Relaxed surfaces of TcCr3B8 (Pm)

Miller indices refer to the conventional cell with roughly a = 5.1 Å, b = 2.9 Å, c = 6.7 Å, beta = 104.7°. A slab's termination, or an adsorbate's site, needn't be the most stable one. Unless it was free, the lattice is the bulk crystal's, which may come from another functional.

A (10-1) slab (24 B, 9 Cr and 3 Tc atoms), relaxed in PBEsol with the first 12 atoms held:
36
Lattice="2.919 0 0 0 7.273 0 0 0 26.6842" pbc="T T F"
B 1.459 0.679 11.701
B 1.459 4.45 11.812
Tc 0 6.23 11.775
B 0 4.143 12.595
Cr 1.459 2.501 12.685
B 0 0.86 12.777
B 0 3.337 14.049
Cr 1.459 5.039 14.007
B 0 6.738 13.968
B 1.459 2.953 14.807
Cr 0 1.329 14.913
B 1.459 6.92 14.983
B 1.459 6.791 7.314
B 1.459 2.814 7.447
Tc 0 1.161 7.467
B 0 6.226 7.795
B 0 3.212 8.208
Cr 1.459 4.781 8.315
B 0 1.767 9.5
B 0 5.726 9.536
Cr 1.459 0.097 9.563
B 1.459 5.294 10.308
Cr 0 3.655 10.447
B 1.459 1.985 10.512
Tc 0 3.902 16.228
B 1.459 5.618 16.166
B 1.459 2.131 16.322
Cr 1.459 0.17 17.137
B 0 1.774 17.117
B 0 5.817 17.231
Cr 1.459 2.752 18.357
B 0 4.379 18.539
B 0 1.239 18.837
B 1.459 4.851 19.179
Cr 0 6.397 19.198
B 1.459 0.668 19.333

A (10-1) slab (24 B, 9 Cr and 3 Tc atoms), relaxed in PBEsol with the first 12 atoms held:
36
Lattice="2.919 0 0 0 7.273 0 0 0 26.6923" pbc="T T F"
Cr 1.459 0.11 11.74
B 0 1.808 11.701
B 0 5.681 11.782
B 1.459 5.297 12.54
Cr 0 3.673 12.646
B 1.459 1.991 12.716
B 1.459 0.679 13.915
B 1.459 4.45 14.026
Tc 0 6.23 13.989
B 0 4.143 14.81
Cr 1.459 2.501 14.899
B 0 0.86 14.991
B 0 0.743 7.27
Cr 1.459 2.308 7.474
B 0 3.856 7.481
B 1.459 0.134 7.712
B 1.459 4.329 8.135
Cr 0 5.944 8.259
Tc 0 1.279 9.537
B 1.459 2.995 9.451
B 1.459 6.828 9.506
B 0 6.467 10.298
Cr 1.459 4.834 10.44
B 0 3.194 10.518
Cr 1.459 5.058 16.179
B 0 6.75 16.164
B 0 3.352 16.287
Cr 0 1.342 17.111
B 1.459 2.929 17.054
B 1.459 6.947 17.173
Tc 0 3.94 18.372
B 1.459 5.61 18.45
B 1.459 2.336 18.81
Cr 1.459 0.265 19.172
B 0 5.992 19.22
B 0 1.776 19.334

A (111) slab (40 B, 15 Cr and 5 Tc atoms), relaxed in PBEsol with the first 24 atoms held:
60
Lattice="5.8391 0 0 -0.0014 7.2732 0 0 0 24.4719" pbc="T T F"
B 2.901 6.536 10.401
B 0.008 6.573 10.438
B 0.015 3.109 10.532
B 2.897 3.096 10.501
Cr 1.456 4.822 10.465
Tc 4.375 4.803 10.454
B 2.921 1.725 11.7
B 5.83 1.774 11.719
Cr 1.462 0.084 11.793
Cr 4.372 0.091 11.791
B 0.003 5.713 11.886
B 2.907 5.743 11.892
B 1.442 5.364 12.641
B 1.438 1.924 12.741
Tc 2.916 3.631 12.694
Cr 5.836 3.65 12.705
B 4.388 5.402 12.678
B 4.395 1.937 12.772
B 1.462 0.553 13.94
B 4.371 0.602 13.96
Cr 0.001 6.185 14.033
Cr 2.911 6.193 14.031
B 4.383 4.541 14.126
B 1.448 4.571 14.132
B 2.914 0.79 7.356
B 5.837 0.786 7.358
Cr 1.457 2.32 7.511
Cr 4.374 2.314 7.493
B 0.004 3.871 7.473
B 2.907 3.86 7.494
B 1.472 0.233 7.893
B 4.359 0.225 7.867
B 1.467 4.288 8.221
B 4.364 4.29 8.166
Tc 5.835 5.933 8.319
Cr 2.915 5.946 8.351
B 1.45 2.926 9.492
B 4.381 2.883 9.472
Cr 0.005 1.258 9.57
Cr 2.907 1.251 9.564
B 1.466 6.922 9.617
B 4.363 6.944 9.616
Tc 1.463 2.479 14.911
Cr 4.372 2.477 14.904
B 5.823 4.146 14.921
B 2.928 4.181 14.933
B 2.935 0.779 14.997
B 5.816 0.792 14.976
Cr 1.453 5.078 16.162
Cr 4.378 5.073 16.158
B 5.834 6.647 16.291
B 2.915 6.687 16.279
B 2.914 3.583 16.638
B 5.835 3.662 16.759
Cr 2.924 1.426 16.968
Tc 5.827 1.433 17.015
B 1.466 7.098 17
B 4.363 7.095 17.001
B 4.364 3.033 17.138
B 1.468 3.052 17.19

A (100) slab (24 B, 9 Cr and 3 Tc atoms), relaxed in PBEsol with the first 12 atoms held:
36
Lattice="2.919 0 0 0 6.6617 0 0 0 28.3908" pbc="T T F"
Cr 0 5.283 12.112
B 1.459 0.124 12.611
B 0 3.268 12.667
B 1.459 4.086 13.296
B 0 0.425 13.397
Cr 1.459 2.037 13.839
Cr 1.459 5.931 14.568
B 0 0.806 15.015
B 1.459 3.922 15.065
B 0 4.779 15.74
B 1.459 1.032 15.833
Tc 0 2.698 16.278
Cr 0 4.104 7.564
B 1.459 5.593 7.643
B 0 2.024 8.132
B 1.459 2.806 8.339
B 0 6.067 8.259
Cr 1.459 0.776 9.048
Cr 1.459 4.664 9.699
B 0 6.181 10.067
B 1.459 2.672 10.196
B 0 3.512 10.848
B 1.459 6.392 10.933
Tc 0 1.421 11.383
Cr 0 6.566 17.02
B 1.459 1.457 17.516
B 0 4.534 17.547
B 1.459 5.331 18.164
B 0 1.728 18.36
Cr 1.459 3.303 18.689
Cr 1.459 0.51 19.386
B 1.459 5.172 19.992
B 0 1.758 20.215
B 0 5.966 20.34
B 1.459 2.279 20.778
Tc 0 3.855 20.898
